Relaxed structures from a DFT study of SiI4 adsorbed on bare CoSi2(111), ending in a Si-Co-Si trilayer

They can include metastable forms and reference structures, such as a clean host or a free molecule. Learned potentials proposed many of the starting structures, and made any amorphous part.

A slab (Co27I4Si55), relaxed in r2SCAN+rVV10 with the first 27 atoms held:
86
Lattice="11.2586 0 0 -5.6293 9.7502 0 0 0 29" pbc="T T F"
Si 0 0 5
Si 3.753 0 5
Si 7.506 0 5
Si -1.876 3.25 5
Si 1.876 3.25 5
Si 5.629 3.25 5
Si -3.753 6.5 5
Si 0 6.5 5
Si 3.753 6.5 5
Co 0 2.167 5.766
Co 3.753 2.167 5.766
Co 7.506 2.167 5.766
Co -1.876 5.417 5.766
Co 1.876 5.417 5.766
Co 5.629 5.417 5.766
Co -3.753 8.667 5.766
Co 0 8.667 5.766
Co 3.753 8.667 5.766
Si 1.876 1.083 6.532
Si 5.629 1.083 6.532
Si 9.382 1.083 6.532
Si 0 4.333 6.532
Si 3.753 4.333 6.532
Si 7.506 4.333 6.532
Si -1.876 7.583 6.532
Si 1.876 7.583 6.532
Si 5.629 7.583 6.532
Si 0.023 2.157 8.034
Si 3.751 2.165 8.033
Si 7.494 2.164 8.037
Si -1.889 5.407 8.047
Si 1.895 5.393 8.045
Si 5.622 5.404 8.038
Si -3.749 8.689 8.034
Si -0.01 8.691 8.045
Si 3.768 8.674 8.023
Co 9.393 1.087 8.807
Co 0.012 4.315 8.837
Co -1.884 7.597 8.837
Co 1.885 7.585 8.791
Co 5.64 7.586 8.807
Co 1.901 1.094 8.9
Co 5.609 1.105 8.909
Co 3.765 4.3 8.91
Co 7.482 4.316 8.869
Si 7.516 0.005 9.585
Si 9.383 3.244 9.623
Si 0.005 6.499 9.561
Si 3.765 6.5 9.587
Si 7.503 6.498 9.624
Si -5.626 9.748 9.613
Si 1.874 3.249 9.691
Si 5.633 3.248 9.73
Si -1.876 9.742 9.69
Si 1.925 7.606 11.04
Si 9.399 1.064 11.067
Si -0.012 4.33 11.113
Si -1.881 7.566 11.113
Si 5.624 7.6 11.068
Si 1.874 1.078 11.196
Si 5.636 1.087 11.208
Si 3.762 4.331 11.209
Si 7.499 4.324 11.155
Co 0.009 6.502 11.836
Co -1.873 3.259 11.925
Co -3.741 6.492 11.926
Co 3.76 6.518 11.883
Co 1.898 9.743 11.881
Co 5.623 9.743 11.925
Co -1.87 9.689 12.049
Co 1.83 3.28 12.053
Co 5.648 3.258 12.163
Si -0.1 2.105 12.547
Si 3.702 2.134 12.546
Si 7.625 2.092 12.536
Si 1.876 5.555 12.479
Si 5.626 5.553 12.538
Si -3.852 8.607 12.546
Si 0.121 8.594 12.475
Si -1.856 5.425 12.556
Si 3.752 8.665 12.582
I 1.66 4.018 14.708
I -1.301 9.164 14.715
I 5.982 3.43 14.846
Si 3.727 2.134 14.979
I 3.394 1.946 17.469

A slab (Co27I4Si55), relaxed in r2SCAN+rVV10 with the first 27 atoms held:
86
Lattice="11.2586 0 0 -5.6293 9.7502 0 0 0 29" pbc="T T F"
Si 0 0 5
Si 3.753 0 5
Si 7.506 0 5
Si -1.876 3.25 5
Si 1.876 3.25 5
Si 5.629 3.25 5
Si -3.753 6.5 5
Si 0 6.5 5
Si 3.753 6.5 5
Co 0 2.167 5.766
Co 3.753 2.167 5.766
Co 7.506 2.167 5.766
Co -1.876 5.417 5.766
Co 1.876 5.417 5.766
Co 5.629 5.417 5.766
Co -3.753 8.667 5.766
Co 0 8.667 5.766
Co 3.753 8.667 5.766
Si 1.876 1.083 6.532
Si 5.629 1.083 6.532
Si 9.382 1.083 6.532
Si 0 4.333 6.532
Si 3.753 4.333 6.532
Si 7.506 4.333 6.532
Si -1.876 7.583 6.532
Si 1.876 7.583 6.532
Si 5.629 7.583 6.532
Si 0.006 2.163 8.033
Si 3.743 2.181 8.047
Si 7.515 2.161 8.035
Si -1.867 5.411 8.035
Si 1.879 5.414 8.024
Si 5.62 5.422 8.042
Si -3.77 8.667 8.046
Si 0.012 8.66 8.039
Si 3.756 8.666 8.024
Co 5.63 1.084 8.82
Co 9.396 1.07 8.843
Co 0.018 4.327 8.843
Co 7.505 4.333 8.822
Co -1.877 7.582 8.82
Co 1.899 7.57 8.846
Co 1.873 1.084 8.873
Co 3.742 4.352 8.889
Co 5.607 7.583 8.889
Si -1.873 3.247 9.61
Si 5.632 3.248 9.626
Si -3.751 6.498 9.626
Si 0.003 6.5 9.609
Si -1.868 9.745 9.635
Si 1.877 9.747 9.61
Si 0.003 -0.001 9.677
Si 1.878 3.247 9.676
Si 3.75 6.501 9.689
Si 5.653 1.072 11.1
Si 9.366 1.089 11.114
Si -0.013 4.343 11.114
Si 7.52 4.325 11.102
Si -1.855 7.567 11.1
Si 1.864 7.59 11.116
Si 1.892 1.073 11.161
Si 3.746 4.354 11.181
Si 5.607 7.579 11.182
Co 5.629 3.253 11.921
Co 9.372 3.255 11.915
Co 0.004 6.497 11.91
Co 7.502 6.498 11.921
Co -1.861 9.74 11.945
Co 1.881 9.747 11.91
Co 0.013 0.002 12.021
Co 1.881 3.237 12.019
Co 3.749 6.501 12.192
Si -0.066 2.205 12.465
Si 3.839 2.115 12.555
Si 7.499 2.167 12.591
Si -1.881 5.422 12.591
Si 1.8 5.442 12.586
Si 5.71 5.37 12.59
Si -3.665 8.618 12.556
Si 0.004 8.664 12.583
Si 3.691 8.719 12.587
Si 3.543 6.62 14.318
I 1.834 3.494 14.626
I 5.399 9.657 14.627
I 5.22 5.643 15.88
I 1.883 7.582 15.869

A slab (Co27I4Si55), relaxed in rev-vdW-DF2 with the first 27 atoms held:
86
Lattice="11.3464 0 0 -5.6732 9.8263 0 0 0 29.2262" pbc="T T F"
Si 0 0 5.039
Si 3.782 0 5.039
Si 7.564 0 5.039
Si -1.891 3.275 5.039
Si 1.891 3.275 5.039
Si 5.673 3.275 5.039
Si -3.782 6.551 5.039
Si 0 6.551 5.039
Si 3.782 6.551 5.039
Co 0 2.184 5.811
Co 3.782 2.184 5.811
Co 7.565 2.184 5.811
Co -1.891 5.459 5.811
Co 1.891 5.459 5.811
Co 5.673 5.459 5.811
Co -3.782 8.735 5.811
Co 0 8.735 5.811
Co 3.782 8.735 5.811
Si 1.891 1.091 6.583
Si 5.673 1.091 6.583
Si 9.455 1.091 6.583
Si 0 4.367 6.583
Si 3.782 4.367 6.583
Si 7.564 4.367 6.583
Si -1.891 7.642 6.583
Si 1.891 7.642 6.583
Si 5.673 7.642 6.583
Si 0.022 2.173 8.095
Si 3.78 2.182 8.098
Si 7.552 2.18 8.099
Si -1.906 5.448 8.11
Si 1.909 5.434 8.108
Si 5.666 5.447 8.1
Si 3.797 8.742 8.084
Si -3.779 8.756 8.095
Si -0.011 8.758 8.107
Co 9.467 1.095 8.879
Co 0.011 4.347 8.908
Co 7.54 4.349 8.944
Co 1.9 7.644 8.86
Co 5.683 7.645 8.878
Co -1.9 7.655 8.907
Co 1.913 1.101 8.974
Co 5.654 1.113 8.984
Co 3.795 4.335 8.985
Si 0.004 6.548 9.639
Si 7.575 0.005 9.668
Si 9.455 3.268 9.707
Si 7.559 6.548 9.708
Si 3.795 6.551 9.67
Si -5.671 9.823 9.697
Si 1.888 3.273 9.77
Si 5.676 3.273 9.815
Si -1.891 9.817 9.769
Si 1.942 7.667 11.125
Si 9.47 1.07 11.158
Si -0.014 4.361 11.203
Si -1.899 7.625 11.202
Si 5.666 7.659 11.158
Si 1.885 1.083 11.286
Si 5.681 1.096 11.3
Si 3.795 4.364 11.302
Si 7.55 4.354 11.251
Co 0.007 6.551 11.931
Co -1.891 3.285 12.028
Co -3.772 6.54 12.027
Co 3.788 6.569 11.987
Co 1.912 9.818 11.985
Co 5.664 9.817 12.032
Co 1.846 3.306 12.141
Co -1.885 9.765 12.141
Co 5.686 3.279 12.276
Si 3.727 2.149 12.649
Si 1.887 5.6 12.593
Si 0.121 8.657 12.592
Si -0.102 2.123 12.672
Si 7.684 2.106 12.669
Si -1.871 5.469 12.681
Si 5.668 5.599 12.671
Si -3.882 8.672 12.673
Si 3.777 8.73 12.716
I 1.637 4.031 14.842
I -1.356 9.22 14.843
I 6.005 3.457 14.974
Si 3.716 2.135 15.12
I 3.423 1.963 17.641

A slab (Co27I4Si55), relaxed in vdW-DF2 with the first 27 atoms held:
86
Lattice="11.6053 0 0 -5.8027 10.0505 0 0 0 29.8932" pbc="T T F"
Si 0 0 5.154
Si 3.869 0 5.154
Si 7.737 0 5.154
Si -1.934 3.35 5.154
Si 1.934 3.35 5.154
Si 5.802 3.35 5.154
Si -3.869 6.7 5.154
Si 0 6.7 5.154
Si 3.869 6.7 5.154
Co 0 2.234 5.944
Co 3.869 2.234 5.944
Co 7.737 2.234 5.944
Co -1.934 5.584 5.944
Co 1.934 5.584 5.944
Co 5.802 5.584 5.944
Co -3.869 8.934 5.944
Co 0 8.934 5.944
Co 3.869 8.934 5.944
Si 1.934 1.116 6.733
Si 5.802 1.116 6.733
Si 9.671 1.116 6.733
Si 0 4.466 6.733
Si 3.869 4.466 6.733
Si 7.737 4.466 6.733
Si -1.934 7.817 6.733
Si 1.934 7.817 6.733
Si 5.802 7.817 6.733
Si 3.871 2.219 8.293
Si 7.75 2.244 8.281
Si -0.015 2.254 8.294
Si -1.93 5.58 8.253
Si 1.922 5.586 8.29
Si 5.832 5.589 8.291
Si -3.837 8.902 8.288
Si -0.002 8.912 8.285
Si 3.864 8.928 8.292
Co 1.927 1.097 9.11
Co 5.813 1.108 9.109
Co 9.669 1.119 9.122
Co -0.019 4.497 9.142
Co 3.871 4.466 9.116
Co 7.766 4.475 9.108
Co -1.91 7.773 9.134
Co 5.824 7.82 9.111
Co 1.92 7.803 9.156
Si 1.919 3.343 9.812
Si 5.83 3.348 9.861
Si 3.884 6.709 9.888
Si -1.926 10.028 9.86
Si 1.946 10.047 9.935
Si 5.795 10.042 9.941
Si -1.928 3.344 9.971
Si -3.86 6.694 9.971
Si 0.002 6.698 10.039
Si 1.926 1.101 11.511
Si 5.83 1.108 11.49
Si 9.677 1.113 11.492
Si 3.966 4.432 11.508
Si 0.002 4.491 11.509
Si 7.776 4.464 11.464
Si -1.919 7.779 11.5
Si 1.934 7.791 11.526
Si 5.82 7.817 11.477
Co 1.969 3.36 12.139
Co 5.874 3.326 12.2
Co 3.893 6.676 12.236
Co -1.941 10.03 12.19
Co -1.896 3.353 12.349
Co -5.797 10.042 12.303
Co 1.948 10.023 12.296
Co -3.861 6.705 12.351
Co -0.03 6.703 12.493
Si 2.012 5.538 12.907
Si -0.015 9.017 12.944
Si 0.027 2.22 12.976
Si 3.9 2.223 12.968
Si 7.773 2.217 13.024
Si 5.823 5.561 12.987
Si -3.876 8.941 13.013
Si 3.891 8.925 13.015
Si -2.034 5.531 13.054
I 0.711 6.242 15.194
Si 3.945 2.221 15.404
I 5.705 0.629 16.366
I 1.712 1.48 16.401
I 4.478 4.508 16.414

A slab (Co27I4Si55), relaxed in rev-vdW-DF2 with the first 27 atoms held:
86
Lattice="11.3464 0 0 -5.6732 9.8263 0 0 0 29.2262" pbc="T T F"
Si 0 0 5.039
Si 3.782 0 5.039
Si 7.564 0 5.039
Si -1.891 3.275 5.039
Si 1.891 3.275 5.039
Si 5.673 3.275 5.039
Si -3.782 6.551 5.039
Si 0 6.551 5.039
Si 3.782 6.551 5.039
Co 0 2.184 5.811
Co 3.782 2.184 5.811
Co 7.565 2.184 5.811
Co -1.891 5.459 5.811
Co 1.891 5.459 5.811
Co 5.673 5.459 5.811
Co -3.782 8.735 5.811
Co 0 8.735 5.811
Co 3.782 8.735 5.811
Si 1.891 1.091 6.583
Si 5.673 1.091 6.583
Si 9.455 1.091 6.583
Si 0 4.367 6.583
Si 3.782 4.367 6.583
Si 7.564 4.367 6.583
Si -1.891 7.642 6.583
Si 1.891 7.642 6.583
Si 5.673 7.642 6.583
Si -0.02 2.18 8.091
Si 3.795 2.199 8.099
Si 7.571 2.198 8.095
Si -1.879 5.463 8.082
Si 1.897 5.471 8.095
Si 5.678 5.458 8.091
Si -3.786 8.729 8.105
Si 0.013 8.725 8.107
Si 3.791 8.708 8.108
Co 1.887 1.106 8.879
Co 5.693 1.085 8.907
Co 9.436 1.068 8.915
Co 0.005 4.363 8.891
Co 3.79 4.39 8.93
Co 7.579 4.396 8.919
Co -1.89 7.635 8.936
Co 1.901 7.642 8.981
Co 5.687 7.615 8.968
Si 0.003 0.002 9.684
Si 3.782 0.009 9.659
Si -1.883 3.263 9.682
Si 1.9 3.281 9.693
Si 5.682 3.279 9.687
Si 0.003 6.538 9.71
Si -3.766 6.55 9.762
Si 3.784 6.554 9.782
Si 1.882 9.819 9.764
Si 1.884 1.134 11.161
Si 5.682 1.119 11.2
Si 9.434 1.075 11.21
Si 0.016 4.317 11.164
Si 3.789 4.374 11.226
Si 7.594 4.361 11.192
Si -1.876 7.638 11.229
Si 1.867 7.646 11.295
Si 5.725 7.6 11.271
Co 0.002 -0.001 11.993
Co 3.779 0.033 11.957
Co 9.476 3.227 12.005
Co 1.895 3.273 12.035
Co 5.687 3.277 12.007
Co -0.001 6.493 12.106
Co 7.501 0.01 12.154
Co -3.735 6.535 12.206
Co 3.77 6.58 12.168
Si -1.837 5.308 12.629
Si 3.831 8.795 12.629
Si -3.782 8.859 12.615
Si 0.019 2.169 12.706
Si 3.776 2.197 12.676
Si 7.568 2.264 12.665
Si 1.869 5.385 12.655
Si 5.702 5.387 12.654
Si -0.112 8.79 12.748
Si -0.469 6.95 14.216
I 4.303 6.174 14.777
I -3.19 6.9 14.785
I 2.393 9.716 14.757
I 0.412 6.141 16.386

A slab (Co27I4Si55), relaxed in vdW-DF2 with the first 27 atoms held:
86
Lattice="11.6053 0 0 -5.8027 10.0505 0 0 0 29.8932" pbc="T T F"
Si 0 0 5.154
Si 3.869 0 5.154
Si 7.737 0 5.154
Si -1.934 3.35 5.154
Si 1.934 3.35 5.154
Si 5.802 3.35 5.154
Si -3.869 6.7 5.154
Si 0 6.7 5.154
Si 3.869 6.7 5.154
Co 0 2.234 5.944
Co 3.869 2.234 5.944
Co 7.737 2.234 5.944
Co -1.934 5.584 5.944
Co 1.934 5.584 5.944
Co 5.802 5.584 5.944
Co -3.869 8.934 5.944
Co 0 8.934 5.944
Co 3.869 8.934 5.944
Si 1.934 1.116 6.733
Si 5.802 1.116 6.733
Si 9.671 1.116 6.733
Si 0 4.466 6.733
Si 3.869 4.466 6.733
Si 7.737 4.466 6.733
Si -1.934 7.817 6.733
Si 1.934 7.817 6.733
Si 5.802 7.817 6.733
Si -0.005 2.242 8.29
Si 3.882 2.241 8.286
Si 7.748 2.208 8.272
Si -1.921 5.586 8.27
Si 1.942 5.598 8.28
Si 5.803 5.585 8.276
Si -3.86 8.925 8.293
Si 0.032 8.921 8.277
Si 3.855 8.917 8.277
Co 1.941 1.12 9.1
Co 5.82 1.097 9.118
Co 9.668 1.09 9.127
Co 0.003 4.487 9.143
Co 3.874 4.488 9.142
Co 7.748 4.458 9.076
Co -1.905 7.809 9.133
Co 5.785 7.808 9.126
Co 1.948 7.811 9.213
Si -3.864 6.693 9.846
Si -1.923 3.333 9.889
Si 1.934 3.347 9.931
Si 5.807 3.341 9.891
Si -5.792 10.049 9.933
Si -1.932 10.049 9.931
Si 7.742 0.003 10.005
Si 0.009 6.698 9.995
Si 3.88 6.703 10.024
Si 7.768 4.41 11.395
Si 1.946 1.121 11.461
Si 5.818 1.126 11.469
Si 9.683 1.107 11.487
Si -0.002 4.523 11.523
Si 3.903 4.483 11.5
Si -1.883 7.776 11.512
Si 5.85 7.783 11.477
Si 1.966 7.832 11.575
Co -1.899 3.333 12.247
Co -3.825 6.652 12.187
Co 3.869 0.001 12.291
Co 5.816 3.343 12.251
Co 1.952 3.357 12.292
Co -5.774 10.029 12.304
Co 7.718 0.028 12.425
Co 3.89 6.734 12.475
Co 0.07 6.754 12.594
Si 5.912 5.527 12.924
Si 0.033 2.211 12.991
Si 3.865 2.229 13.004
Si 7.749 2.344 12.955
Si 1.951 5.513 12.967
Si -3.86 8.924 12.969
Si -0.066 8.997 12.962
Si 3.936 9.001 12.971
Si -2.045 5.48 13.06
Si -0.605 6.416 14.753
I 4.692 6.252 15.216
I 2.46 9.806 15.216
I -1.805 8.034 16.332
I 0.398 4.731 16.389
